Relaxed point defects in Ge4Se3S (Pmn21)

Each is one defect in a periodic cell, named by the atoms that it adds and removes. Nearby atoms may have rearranged, and its site needn't be the most stable one. Unless it was free, the lattice is the bulk crystal's, which may come from another functional.

Al in place of one Ge atom (AlGe31S8Se24, atomic moments summing to 0.5 μB), relaxed in HSE06:
64
Lattice="0 11.4668 0 -11.241 5.7334 0 0 5.7334 11.4569" pbc="T T T"
Ge -2.932 4.462 0.028
Ge -0.046 7.306 0.025
Ge -8.595 10.054 0.011
Ge -2.853 10.197 0.046
Ge -8.65 15.78 0.027
Ge -5.642 7.067 0.121
Ge -5.686 12.763 0.101
S -5.504 7.082 2.536
Se -11.201 7.193 2.486
S -5.54 12.798 2.538
Se -2.929 4.311 2.604
Se -8.559 10.058 2.602
Se -2.907 10.059 2.623
Se -11.21 12.956 2.631
Se -8.547 15.783 2.609
Ge -3.083 7.445 2.805
Ge -8.678 7.462 2.814
Ge -8.667 13.194 2.847
Ge -3.1 13.157 2.77
Ge -5.54 4.662 2.878
Ge -5.554 10.387 2.879
Ge -11.175 10.349 3.01
Ge -11.172 16.07 2.95
Se -3.019 7.334 5.403
Se -8.645 7.378 5.385
Se -8.645 13.111 5.418
Se -3.02 13.067 5.379
S -11.068 16.056 5.402
Se -5.518 10.239 5.485
S -11.065 10.343 5.451
Se -5.516 15.979 5.492
Ge -8.624 9.937 5.803
Ge -2.954 9.914 5.777
Ge -2.955 15.643 5.766
Ge -8.622 15.675 5.778
Ge -11.153 18.449 5.832
Ge -11.15 12.729 5.921
Ge -5.51 7.058 6.015
Ge -5.509 12.794 5.95
Se -8.502 9.663 8.415
Se -2.866 9.802 8.384
S -5.267 12.674 8.403
Se -8.488 15.396 8.395
Se -2.865 15.527 8.373
S -5.226 6.938 8.471
Se -10.946 18.26 8.454
Ge -2.818 7.224 8.636
Ge -5.454 10.262 8.647
Se -10.987 12.533 8.608
Ge -2.884 12.946 8.642
Ge -8.472 12.818 8.688
Ge -11.07 15.678 8.712
Ge -5.436 15.999 8.656
Ge -8.432 18.556 8.653
Ge -11.099 21.396 8.788
Se -2.489 7.121 11.214
Se -5.475 10.175 11.248
Se -8.592 12.658 11.246
Se -2.805 12.866 11.243
S -11.029 15.498 11.167
Se -8.377 18.396 11.247
S -11.08 21.249 11.233
Se -5.403 15.903 11.256
Al -11.182 13.147 11.425

Al in place of one Ge atom (AlGe31S8Se24, charge -1), relaxed in HSE06:
64
Lattice="0 11.4668 0 -11.241 5.7334 0 0 5.7334 11.4569" pbc="T T T"
Ge -2.928 4.406 0.043
Ge -8.642 10.117 0.001
Ge -2.92 10.132 0.043
Ge -8.634 15.807 0.014
Ge -5.694 7.234 0.078
Ge -5.618 12.976 0.089
S -5.545 7.149 2.522
Se -2.932 4.33 2.624
Se -11.208 7.23 2.575
Se -8.559 10.084 2.606
Se -2.933 10.063 2.622
S -5.534 12.891 2.55
Se -11.221 12.974 2.615
Se -8.546 15.815 2.602
Ge -5.585 4.705 2.836
Ge -8.692 7.494 2.827
Ge -3.118 7.457 2.807
Ge -5.581 10.452 2.841
Ge -8.69 13.226 2.846
Ge -3.109 13.194 2.816
Ge -11.189 10.375 3.007
Ge -11.193 16.125 2.953
Se -3.062 7.336 5.397
Se -8.621 7.404 5.402
S -11.078 10.345 5.447
Se -8.658 13.145 5.422
Se -3.042 13.079 5.412
S -11.089 16.088 5.391
Se -5.53 10.247 5.462
Se -5.559 15.977 5.466
Ge -11.163 18.507 5.735
Ge -2.954 9.873 5.802
Ge -8.605 9.969 5.785
Ge -2.97 15.632 5.81
Ge -8.623 15.712 5.773
Ge -11.167 12.744 5.928
Ge -5.567 7.034 6.044
Ge -5.534 12.773 6.02
Se -8.466 9.741 8.4
Se -2.845 9.678 8.408
Se -2.844 15.421 8.407
Se -8.464 15.466 8.405
Se -10.986 18.324 8.407
S -5.283 12.534 8.457
S -5.308 18.261 8.489
Se -10.991 12.569 8.577
Ge -2.875 7.088 8.684
Ge -5.466 10.118 8.666
Ge -2.862 12.839 8.672
Ge -8.471 12.862 8.697
Ge -11.097 15.736 8.741
Ge -5.495 15.844 8.681
Ge -8.469 18.609 8.654
Ge -11.098 21.421 8.777
Se -2.651 7.019 11.242
Se -2.739 12.767 11.247
S -11.053 15.533 11.151
Se -8.337 18.482 11.237
S -11.062 21.276 11.196
Se -5.477 9.946 11.263
Se -8.445 12.731 11.259
Se -5.481 15.676 11.27
Ge 0 13.033 11.44
Al -11.217 13.072 11.397

Ga in place of one Ge atom (GaGe31S8Se24, charge -1), relaxed in r2SCAN:
64
Lattice="0 11.4668 0 -11.241 5.7334 0 0 5.7334 11.4569" pbc="T T T"
Ge -2.946 4.203 0.057
Ge -2.908 9.907 0.06
Ge -5.568 7.055 0.174
Ge -5.54 12.758 0.189
Se -2.895 4.185 2.63
S -5.447 7.003 2.628
Se -2.895 9.921 2.634
Se -8.516 9.959 2.584
S -5.435 12.725 2.635
Se -11.123 12.849 2.598
Se -8.515 15.711 2.569
Se -11.143 7.124 2.72
Ge -8.601 13.132 2.848
Ge -5.546 4.583 2.893
Ge -3.015 7.338 2.888
Ge -8.627 7.384 2.862
Ge -5.541 10.309 2.906
Ge -3.002 13.079 2.904
Ge -11.14 10.278 2.963
Ge -11.152 16.036 2.971
S -11.044 10.243 5.415
Se -8.549 13.032 5.438
S -11.051 15.978 5.423
Se -2.942 7.248 5.491
Se -8.541 7.292 5.456
Se -5.508 10.155 5.502
Se -2.936 12.982 5.492
Se -5.506 15.887 5.502
Ge -8.607 9.914 5.747
Ge -8.614 15.652 5.742
Ge -11.132 18.425 5.69
Ge -2.937 9.866 5.794
Ge -11.125 12.683 5.791
Ge -2.926 15.6 5.789
Ge -5.527 7.009 5.926
Ge -5.517 12.742 5.928
Se -8.5 9.882 8.335
Se -8.501 15.614 8.343
S -5.42 6.965 8.375
Se -2.895 9.879 8.367
Se -11.083 12.677 8.394
S -5.407 12.709 8.379
Se -2.881 15.61 8.363
Se -11.091 18.455 8.385
Ge -8.563 18.757 8.63
Ge -2.988 7.301 8.655
Ge -5.541 10.29 8.652
Ge -8.541 13.01 8.663
Ge -2.97 13.035 8.654
Ge -5.541 16.014 8.655
Ge -11.144 15.882 8.759
Ge -11.143 21.527 8.757
Se -2.93 7.276 11.228
Se -5.507 10.154 11.235
Se -8.44 12.9 11.201
Se -2.855 12.996 11.228
S -11.056 15.799 11.154
Se -5.489 15.876 11.247
Se -8.479 18.642 11.194
S -11.064 21.321 11.154
Ga -0.029 7.241 11.417
Ge -8.651 15.617 11.432
Ge -11.136 18.618 11.419
Ge -8.663 21.355 11.422

Ga in place of one Ge atom (GaGe31S8Se24, charge +1), loosely relaxed in r2SCAN:
64
Lattice="0 11.4668 0 -11.241 5.7334 0 0 5.7334 11.4569" pbc="T T T"
Ge -2.966 4.49 0.024
Ge -0.018 7.295 0.018
Ge -8.552 10.088 0.014
Ge -8.692 15.796 0.008
Ge -2.779 10.186 0.071
Ge -5.732 12.761 0.123
Ga -0.035 1.874 0.244
Ge -5.538 7.122 0.16
S -5.576 12.795 2.532
Se -2.885 4.325 2.588
S -5.451 7.103 2.556
Se -8.488 10.058 2.586
Se -2.848 10.066 2.629
Se -11.168 12.975 2.579
Se -8.514 15.801 2.585
Se -11.221 7.244 2.66
Ge -8.638 7.451 2.832
Ge -3.022 7.456 2.837
Ge -8.603 13.217 2.818
Ge -3.083 13.176 2.798
Ge -5.563 4.675 2.899
Ge -11.195 10.362 2.94
Ge -5.613 10.375 2.884
Ge -11.217 16.051 2.986
S -11.095 10.287 5.345
Se -8.63 7.347 5.365
Se -2.984 7.329 5.426
Se -2.992 13.045 5.368
Se -8.579 13.08 5.371
S -11.109 16.01 5.414
Se -5.556 10.22 5.468
Se -5.529 15.981 5.492
Ge -11.147 12.696 5.726
Ge -2.949 15.631 5.749
Ge -8.628 9.903 5.771
Ge -2.955 9.928 5.785
Ge -8.615 15.631 5.781
Ge -5.527 12.78 5.928
Ge -11.161 18.4 5.891
Ge -5.485 7.062 6.048
Se -11.034 12.484 8.288
Se -8.498 9.606 8.381
Se -2.839 9.813 8.38
S -5.307 12.673 8.381
Se -8.502 15.344 8.374
Se -2.876 15.512 8.356
S -5.172 6.954 8.501
Se -10.933 18.217 8.478
Ge -2.754 7.249 8.573
Ge -8.556 12.805 8.622
Ge -2.928 12.944 8.617
Ge -8.404 18.52 8.623
Ge -5.49 10.255 8.658
Ge -11.101 15.655 8.743
Ge -5.443 16.02 8.665
Ge -11.137 21.372 8.704
Se -2.376 7.112 11.187
Se -5.501 10.185 11.248
Se -8.961 12.647 11.156
Se -2.894 12.874 11.237
S -11.043 15.631 11.221
Se -8.389 18.391 11.224
S -11.104 21.196 11.177
Se -5.361 15.917 11.266

Ga in place of one Ge atom (GaGe31S8Se24, atomic moments summing to 0.7 μB), relaxed in r2SCAN:
64
Lattice="0 11.4668 0 -11.241 5.7334 0 0 5.7334 11.4569" pbc="T T T"
Ge -11.125 6.939 -0.001
Ge -11.128 12.657 0.002
Ge -8.602 15.64 0.003
Ge -2.925 4.114 0.066
Ga -8.581 9.84 0.055
Ge -2.982 9.88 0.068
Ge -5.51 7.015 0.2
Ge -5.535 12.748 0.192
Se -2.889 4.162 2.631
Se -11.1 7.031 2.592
Se -8.476 9.934 2.614
Se -2.88 9.897 2.622
S -5.43 12.718 2.637
Se -11.12 12.76 2.603
Se -8.504 15.65 2.589
S -5.427 6.991 2.651
Ge -5.534 4.567 2.907
Ge -3.009 7.316 2.914
Ge -8.559 7.359 2.864
Ge -5.545 10.296 2.906
Ge -3.009 13.048 2.911
Ge -8.578 13.079 2.854
Ge -11.137 10.218 2.985
Ge -11.139 15.954 2.997
Se -8.54 7.283 5.443
S -11.041 10.233 5.431
Se -8.544 13.023 5.436
S -11.044 15.968 5.442
Se -2.938 7.238 5.508
Se -5.523 10.143 5.506
Se -2.941 12.972 5.503
Se -5.508 15.881 5.508
Ge -8.583 9.911 5.741
Ge -11.129 12.661 5.727
Ge -8.588 15.663 5.744
Ge -11.13 18.403 5.725
Ge -2.942 9.863 5.796
Ge -2.936 15.591 5.804
Ge -5.512 7.011 5.917
Ge -5.516 12.74 5.923
Se -8.524 9.922 8.346
Se -11.121 12.765 8.328
Se -8.517 15.659 8.348
Se -11.114 18.501 8.319
S -5.435 6.98 8.366
Se -2.903 9.886 8.364
S -5.437 12.711 8.375
Se -2.927 15.621 8.38
Ge -3.016 7.307 8.641
Ge -5.548 10.288 8.644
Ge -3.021 13.042 8.643
Ge -8.582 13.077 8.575
Ge -5.572 16.032 8.642
Ge -8.579 18.806 8.586
Ge -11.169 10.219 8.725
Ge -11.147 15.957 8.738
Se -8.508 12.967 11.148
Se -2.946 7.213 11.24
Se -5.496 10.155 11.243
Se -2.934 12.988 11.235
Se -5.617 15.877 11.244
S -10.991 15.979 11.164
Se -8.538 18.712 11.168
S -11.069 21.704 11.169

Ga in place of one Ge atom (GaGe31S8Se24, charge +1), relaxed in HSE06:
64
Lattice="0 11.4668 0 -11.241 5.7334 0 0 5.7334 11.4569" pbc="T T T"
Ge -2.956 4.48 0.024
Ge -8.566 10.048 0.015
Ge -11.217 13.031 0.027
Ge -8.69 15.792 0.009
Ge -2.795 10.178 0.063
Ge -5.733 12.76 0.112
Ge -5.51 7.104 0.152
Ga -0.052 1.882 0.258
S -5.553 12.793 2.523
Se -2.914 4.313 2.595
S -5.443 7.107 2.555
Se -8.523 10.061 2.591
Se -2.882 10.07 2.633
Se -11.16 12.979 2.592
Se -8.543 15.802 2.591
Se -11.221 7.253 2.677
Ge -8.653 7.451 2.834
Ge -3.033 7.452 2.832
Ge -8.606 13.209 2.821
Ge -3.083 13.161 2.792
Ge -5.528 4.678 2.886
Ge -11.163 10.356 2.93
Ge -5.566 10.373 2.876
Ge -11.184 16.046 2.975
S -11.074 10.288 5.346
Se -8.637 7.342 5.377
Se -2.994 7.331 5.428
Se -3.001 13.05 5.373
Se -8.592 13.078 5.379
S -11.081 16.009 5.417
Se -5.54 10.22 5.475
Se -5.511 15.987 5.496
Ge -11.138 12.698 5.735
Ge -2.961 15.635 5.749
Ge -8.645 9.91 5.751
Ge -2.972 9.933 5.776
Ge -8.627 15.634 5.772
Ge -5.514 12.781 5.922
Ge -11.146 18.404 5.886
Ge -5.474 7.061 6.053
Se -11.023 12.485 8.3
Se -8.531 9.615 8.377
Se -2.875 9.816 8.379
S -5.295 12.672 8.378
Se -8.533 15.356 8.385
Se -2.896 15.517 8.361
S -5.167 6.956 8.511
Se -10.93 18.221 8.477
Ge -2.763 7.246 8.556
Ge -8.563 12.804 8.618
Ge -2.932 12.948 8.607
Ge -8.421 18.529 8.623
Ge -5.471 10.258 8.652
Ge -11.093 15.655 8.735
Ge -5.432 16.022 8.659
Ge -11.115 21.364 8.703
Se -2.386 7.122 11.186
Se -9.001 12.636 11.161
Se -2.899 12.876 11.233
S -11.034 15.636 11.226
Se -8.4 18.406 11.232
S -11.087 21.184 11.187
Se -5.489 10.183 11.25
Se -5.367 15.936 11.27

Ga in place of one Ge atom (GaGe31S8Se24, atomic moments summing to 0.7 μB), relaxed in HSE06:
64
Lattice="0 11.4668 0 -11.241 5.7334 0 0 5.7334 11.4569" pbc="T T T"
Ga -0.013 1.663 0.031
Ge -2.913 4.473 0.02
Ge -0.038 7.302 0.012
Ge -8.612 10.064 0.01
Ge -2.877 10.201 0.029
Ge -8.632 15.776 0.02
Ge -5.696 7.046 0.092
Ge -5.667 12.746 0.077
S -5.535 7.074 2.513
S -5.539 12.791 2.511
Se -2.929 4.315 2.595
Se -11.215 7.224 2.617
Se -2.919 10.049 2.602
Se -8.557 10.076 2.598
Se -11.22 12.965 2.622
Se -8.555 15.803 2.609
Ge -3.103 7.439 2.767
Ge -8.689 7.482 2.816
Ge -8.681 13.211 2.826
Ge -3.1 13.161 2.758
Ge -5.562 4.658 2.86
Ge -5.57 10.382 2.86
Ge -11.186 10.37 2.981
Ge -11.187 16.103 2.973
Se -3.029 7.332 5.374
Se -8.643 7.385 5.378
S -11.077 10.34 5.422
Se -8.644 13.122 5.395
Se -3.038 13.062 5.364
S -11.077 16.068 5.413
Se -5.533 10.235 5.47
Se -5.528 15.975 5.473
Ge -8.634 9.939 5.781
Ge -2.967 9.911 5.756
Ge -2.966 15.638 5.75
Ge -8.63 15.676 5.786
Ge -11.152 18.453 5.842
Ge -11.156 12.723 5.884
Ge -5.507 7.053 5.993
Ge -5.523 12.784 5.968
S -5.219 6.925 8.447
Se -8.493 9.636 8.396
Se -2.866 9.79 8.363
S -5.251 12.661 8.417
Se -8.489 15.381 8.398
Se -2.869 15.517 8.358
Se -10.948 12.513 8.513
Se -10.932 18.254 8.471
Ge -2.824 7.212 8.631
Ge -5.445 10.244 8.642
Ge -2.865 12.937 8.636
Ge -5.435 15.979 8.637
Ge -8.422 18.536 8.65
Ge -8.442 12.803 8.666
Ge -11.071 15.687 8.751
Ge -11.081 21.397 8.771
Se -2.638 7.117 11.208
Se -5.455 10.144 11.238
Se -8.465 12.652 11.232
Se -2.758 12.862 11.223
S -11.029 15.6 11.191
Se -5.424 15.871 11.24
Se -8.367 18.406 11.23
S -11.055 21.255 11.207

Ga in place of one Ge atom (GaGe31S8Se24, charge -1), relaxed in HSE06:
64
Lattice="0 11.4668 0 -11.241 5.7334 0 0 5.7334 11.4569" pbc="T T T"
Ge -2.963 4.2 0.052
Ge -5.558 7.056 0.146
Ge -2.922 9.887 0.052
Ge -5.525 12.754 0.174
Se -2.927 4.186 2.633
S -5.451 7.002 2.61
Se -2.928 9.907 2.636
Se -8.548 9.966 2.592
S -5.433 12.729 2.631
Se -11.123 12.858 2.612
Se -8.543 15.716 2.586
Se -11.149 7.131 2.757
Ge -8.615 13.136 2.848
Ge -5.528 4.582 2.882
Ge -3.037 7.323 2.867
Ge -8.648 7.389 2.863
Ge -5.524 10.31 2.896
Ge -3.022 13.069 2.894
Ge -11.122 10.281 2.964
Ge -11.13 16.041 2.98
S -11.03 10.252 5.42
Se -8.562 13.047 5.444
S -11.036 15.988 5.437
Se -2.965 7.248 5.482
Se -8.552 7.306 5.469
Se -5.497 10.157 5.51
Se -2.957 12.987 5.488
Se -5.499 15.885 5.502
Ge -8.619 9.919 5.741
Ge -8.624 15.66 5.746
Ge -11.11 18.436 5.698
Ge -2.947 9.857 5.785
Ge -11.104 12.689 5.788
Ge -2.945 15.599 5.784
Ge -5.503 7.006 5.919
Ge -5.498 12.744 5.926
Se -8.521 9.865 8.349
S -5.398 6.958 8.373
Se -2.916 9.871 8.368
Se -11.067 12.683 8.382
S -5.384 12.708 8.383
Se -8.523 15.6 8.355
Se -2.906 15.607 8.362
Se -11.077 18.458 8.404
Ge -2.993 7.292 8.646
Ge -5.509 10.288 8.64
Ge -5.509 16.004 8.641
Ge -8.566 18.742 8.635
Ge -8.542 12.997 8.658
Ge -2.968 13.029 8.651
Ge -11.115 10.066 8.75
Ge -11.114 15.886 8.763
Se -2.953 7.266 11.234
Se -5.5 10.171 11.237
Se -8.427 12.902 11.208
Se -2.868 12.987 11.229
S -11.044 15.829 11.166
Se -5.474 15.87 11.242
Se -8.495 18.624 11.21
S -11.057 21.322 11.154
Ga -0.004 7.229 11.408
Ge -8.655 15.633 11.432
Ge -11.118 18.633 11.417
Ge -8.673 21.36 11.428

Sb in place of one Ge atom (Ge31S8SbSe24, charge +1), relaxed in r2SCAN:
64
Lattice="0 11.4668 0 -11.241 5.7334 0 0 5.7334 11.4569" pbc="T T T"
Ge -0.004 1.186 0.033
Ge -0.014 6.942 0.021
Sb -8.447 9.931 0.03
Ge -2.817 4.144 0.064
Ge -2.753 9.859 0.07
Ge -8.469 15.628 0.074
Ge -5.538 7.01 0.185
Ge -5.532 12.781 0.195
Se -2.754 4.186 2.63
Se -11.136 7.015 2.629
S -5.46 6.963 2.619
Se -2.74 9.911 2.628
Se -11.144 12.746 2.612
S -5.45 12.724 2.631
Se -8.375 15.651 2.626
Se -8.335 9.918 2.669
Ge -5.63 4.549 2.903
Ge -8.558 7.283 2.914
Ge -2.983 7.31 2.909
Ge -5.574 10.301 2.903
Ge -8.569 13.061 2.901
Ge -2.98 13.057 2.909
Ge -0.06 4.465 3.026
Ge -0.028 10.203 3.028
S -11.215 10.233 5.445
S -11.198 15.97 5.448
Se -2.882 7.244 5.491
Se -8.508 7.258 5.469
Se -5.58 10.16 5.486
Se -8.511 12.985 5.463
Se -2.881 12.98 5.495
Se -5.6 15.884 5.491
Ge -11.215 12.656 5.738
Ge -8.478 15.609 5.749
Ge -11.206 18.39 5.745
Ge -8.478 9.888 5.778
Ge -2.813 9.869 5.782
Ge -2.817 15.605 5.787
Ge -5.555 7.008 5.887
Ge -5.548 12.744 5.901
S -5.472 6.977 8.334
Se -8.388 9.929 8.327
Se -2.775 9.91 8.346
S -5.473 12.713 8.344
Se -11.144 12.756 8.339
Se -8.378 15.647 8.331
Se -11.148 18.496 8.346
Se -2.764 15.644 8.353
Ge -2.997 7.315 8.616
Ge -5.643 10.298 8.615
Ge -8.573 13.055 8.553
Ge -2.994 13.053 8.617
Ge -5.625 16.03 8.58
Ge -8.575 18.813 8.597
Ge -0.046 4.478 8.736
Ge -0.073 10.215 8.703
Se -2.889 7.263 11.216
Se -5.609 10.166 11.216
S -0.041 10.242 11.154
Se -8.507 12.958 11.162
Se -2.88 12.983 11.223
Se -5.566 15.918 11.21
S 0 15.97 11.182
Se -8.529 18.761 11.186

Sb in place of one Ge atom (Ge31S8SbSe24, charge -1), relaxed in r2SCAN:
64
Lattice="0 11.4668 0 -11.241 5.7334 0 0 5.7334 11.4569" pbc="T T T"
Ge -0.067 7.089 0.087
Ge -8.757 15.716 0.077
Ge -11.238 6.922 0.158
Ge -5.573 7.065 0.306
Ge -5.565 12.788 0.269
Sb -9.1 9.904 0.604
Se -2.758 3.995 2.565
Se -2.786 9.712 2.603
Se -10.812 12.263 2.602
S -5.123 6.848 2.717
S -5.109 12.626 2.688
Se -8.448 15.218 2.727
Se -10.771 18.14 2.715
Ge -10.765 9.681 2.756
Ge -2.721 12.896 2.845
Ge -5.357 4.42 2.886
Ge -2.723 7.12 2.892
Ge -5.334 10.2 2.891
Ge -8.326 12.715 2.872
Ge -8.236 6.904 3.024
Ge -10.988 15.655 3.132
Se -8.188 9.432 3.183
Se -2.633 12.742 5.414
Se -2.662 6.986 5.464
Se -5.387 10.049 5.483
Se -8.271 12.669 5.466
Se -5.403 15.763 5.472
S -10.975 16.04 5.534
Se -8.216 18.357 5.567
Ge -11.239 18.499 5.609
Ge -2.854 4.364 5.731
Ge -2.873 10.114 5.722
Ge -0.027 6.945 5.787
Ge -5.623 6.958 5.812
Ge -5.665 12.702 5.78
Ge -8.697 10.166 5.944
S -11.062 10.324 5.896
Ge -8.551 15.848 5.852
S -5.565 7.031 8.244
S -5.572 12.79 8.217
Se -0.001 13.025 8.21
Se -2.945 10.023 8.297
Se -2.898 15.748 8.302
Se -0.007 7.27 8.39
Se -8.566 15.881 8.435
Ge -3.129 7.413 8.486
Ge -0.108 10.481 8.514
Ge -3.126 13.151 8.47
Ge -0.005 4.67 8.616
Se -8.541 10.14 8.573
Ge -5.666 10.393 8.608
Ge -8.717 13.317 8.583
Ge -5.634 16.094 8.609
Ge -8.705 19.017 8.558
S -0.254 10.547 10.852
Se -3.094 7.353 11.043
Se -3.112 13.092 11.047
Se -8.75 18.923 11.073
Se -5.647 10.296 11.176
Se -8.722 13.171 11.158
Se -5.565 16.005 11.179
S -11.171 21.796 11.226
Ge -3.017 9.941 11.425
Ge -2.984 15.673 11.453

Sb in place of one Ge atom (Ge31S8SbSe24, atomic moments summing to 0.5 μB), loosely relaxed in r2SCAN:
64
Lattice="0 11.4668 0 -11.241 5.7334 0 0 5.7334 11.4569" pbc="T T T"
Ge -2.957 4.252 0.037
Ge -2.912 9.945 0.047
Sb -0.055 1.357 0.06
Ge -5.574 7.034 0.156
Ge -5.614 12.747 0.165
Se -2.917 4.223 2.607
S -5.501 7.025 2.587
Se -8.516 10.014 2.594
Se -2.899 9.953 2.615
S -5.517 12.747 2.6
Se -11.189 12.875 2.618
Se -8.541 15.714 2.584
Se -11.161 7.155 2.738
Ge -5.583 4.601 2.885
Ge -8.585 7.446 2.862
Ge -3.045 7.38 2.86
Ge -5.589 10.318 2.893
Ge -8.642 13.147 2.868
Ge -3.085 13.102 2.865
Ge -11.193 10.309 2.981
Ge -11.175 16.021 3.013
Se -8.557 7.325 5.439
S -11.062 10.267 5.417
Se -2.964 12.999 5.45
Se -8.582 13.052 5.442
Se -2.953 7.269 5.452
Se -5.523 10.173 5.491
Se -5.512 15.906 5.481
S -11.044 15.992 5.451
Ge -8.587 9.926 5.768
Ge -2.933 9.878 5.767
Ge -11.142 12.683 5.806
Ge -8.588 15.642 5.768
Ge -2.924 15.611 5.764
Ge -11.125 18.412 5.813
Ge -5.511 7.021 5.913
Ge -5.514 12.764 5.923
Se -2.832 9.877 8.34
Se -2.82 15.602 8.344
S -5.38 6.971 8.36
Se -8.43 9.816 8.361
Se -11.056 12.624 8.438
S -5.362 12.716 8.371
Se -8.442 15.547 8.375
Se -11.024 18.404 8.413
Ge -2.952 7.312 8.618
Ge -5.5 10.294 8.625
Ge -2.941 13.036 8.635
Ge -5.509 16.014 8.625
Ge -8.47 18.702 8.645
Ge -8.517 12.952 8.683
Ge -11.122 21.445 8.729
Ge -11.107 15.835 8.781
S -11.047 21.189 11.13
Se -2.925 7.295 11.209
Se -5.484 10.164 11.22
Se -8.471 12.82 11.245
Se -2.854 12.995 11.223
S -11.041 15.884 11.179
Se -5.489 15.892 11.218
Se -8.443 18.562 11.225
Ge -8.674 15.752 11.439
Ge -11.194 18.573 11.429
Ge -8.666 21.357 11.436

Sb in place of one Ge atom (Ge31S8SbSe24, charge +1), loosely relaxed in HSE06:
64
Lattice="0 11.4668 0 -11.241 5.7334 0 0 5.7334 11.4569" pbc="T T T"
Ge -11.156 6.937 0.028
Sb -8.586 9.947 0.021
Ge -11.151 12.718 0.019
Ge -8.611 15.678 0.035
Ge -2.946 4.116 0.051
Ge -2.918 9.825 0.063
Ge -5.476 6.999 0.188
Ge -5.472 12.749 0.198
Se -2.894 4.157 2.636
Se -11.106 7.039 2.627
S -5.414 6.965 2.641
Se -2.889 9.883 2.642
S -5.411 12.708 2.648
Se -11.102 12.778 2.612
Se -8.527 15.675 2.623
Se -8.496 9.932 2.659
Ge -5.501 4.542 2.911
Ge -8.583 7.297 2.903
Ge -3.014 7.288 2.907
Ge -5.478 10.279 2.905
Ge -3.012 13.031 2.904
Ge -8.583 13.087 2.882
Ge -11.171 10.224 3.016
Ge -11.151 15.95 3.006
Se -2.932 7.217 5.51
Se -8.557 7.266 5.468
Se -5.503 10.128 5.506
S -11.051 10.233 5.457
Se -2.934 12.947 5.507
Se -8.558 13.003 5.457
Se -5.513 15.857 5.515
S -11.043 15.964 5.452
Ge -8.621 9.937 5.747
Ge -11.131 12.676 5.73
Ge -8.621 15.657 5.708
Ge -11.126 18.405 5.734
Ge -2.956 9.843 5.782
Ge -2.957 15.577 5.776
Ge -5.49 6.998 5.897
Ge -5.488 12.727 5.902
Se -8.548 9.942 8.325
Se -11.11 12.773 8.335
Se -8.548 15.667 8.325
Se -11.109 18.514 8.338
S -5.427 6.972 8.359
Se -2.925 9.887 8.359
S -5.432 12.71 8.358
Se -2.923 15.619 8.358
Ge -8.601 13.084 8.524
Ge -3.029 7.299 8.617
Ge -5.512 10.288 8.62
Ge -3.035 13.033 8.618
Ge -5.498 16.018 8.606
Ge -8.596 18.833 8.578
Ge -11.15 10.229 8.731
Ge -11.17 15.967 8.669
Se -2.939 7.236 11.232
Se -5.501 10.136 11.242
Se -8.553 13.001 11.159
Se -2.935 12.957 11.237
Se -5.479 15.878 11.236
S -11.082 15.988 11.167
Se -8.574 18.782 11.186
S -11.042 21.714 11.199

Sb in place of one Ge atom (Ge31S8SbSe24, atomic moments summing to 0.5 μB), relaxed in HSE06:
64
Lattice="0 11.4668 0 -11.241 5.7334 0 0 5.7334 11.4569" pbc="T T T"
Ge -11.084 7.02 0.004
Ge -2.969 4.109 0.055
Ge -2.931 9.837 0.057
Ge -5.507 6.974 0.185
Ge -5.503 12.727 0.185
Se -2.917 4.137 2.636
S -5.425 6.949 2.641
Se -11.108 7.041 2.612
Se -2.913 9.865 2.636
S -5.409 12.692 2.641
Se -11.11 12.785 2.605
Se -8.54 15.668 2.603
Se -8.53 9.91 2.666
Ge -8.587 13.092 2.832
Ge -5.528 4.529 2.899
Ge -8.593 7.291 2.859
Ge -3.023 7.279 2.904
Ge -5.501 10.271 2.904
Ge -3.013 13.019 2.904
Ge -11.155 10.23 2.995
Ge -11.124 15.952 2.996
S -11.046 10.225 5.445
Se -8.569 12.989 5.426
Se -2.957 7.218 5.504
Se -8.57 7.251 5.45
Se -5.509 10.123 5.508
Se -2.956 12.954 5.506
S -11.036 15.946 5.456
Se -5.511 15.854 5.507
Ge -8.628 9.93 5.75
Ge -11.116 12.669 5.723
Ge -8.618 15.66 5.73
Ge -11.116 18.388 5.71
Ge -2.956 9.839 5.781
Ge -2.957 15.572 5.778
Ge -5.51 6.987 5.901
Ge -5.508 12.724 5.903
Se -8.549 9.93 8.343
Se -11.109 12.762 8.33
Se -11.119 18.502 8.316
S -5.433 6.97 8.358
Se -2.93 9.88 8.36
S -5.439 12.699 8.361
Se -8.551 15.643 8.353
Se -2.925 15.613 8.358
Ge -3.033 7.296 8.619
Ge -5.529 10.275 8.621
Ge -8.586 13.002 8.602
Ge -3.034 13.027 8.619
Ge -5.522 16.016 8.608
Ge -8.601 18.796 8.599
Ge -11.16 10.235 8.738
Ge -11.143 15.978 8.72
Se -2.958 7.242 11.227
Se -5.514 10.125 11.23
Se -8.514 12.782 11.177
Se -2.952 12.967 11.229
Se -5.481 15.867 11.228
S -11.106 16.128 11.183
Se -8.596 18.77 11.166
S -11.079 21.792 11.176
Ge -11.14 18.593 11.447
Ge -8.645 21.519 11.408
Sb -8.625 15.797 11.455
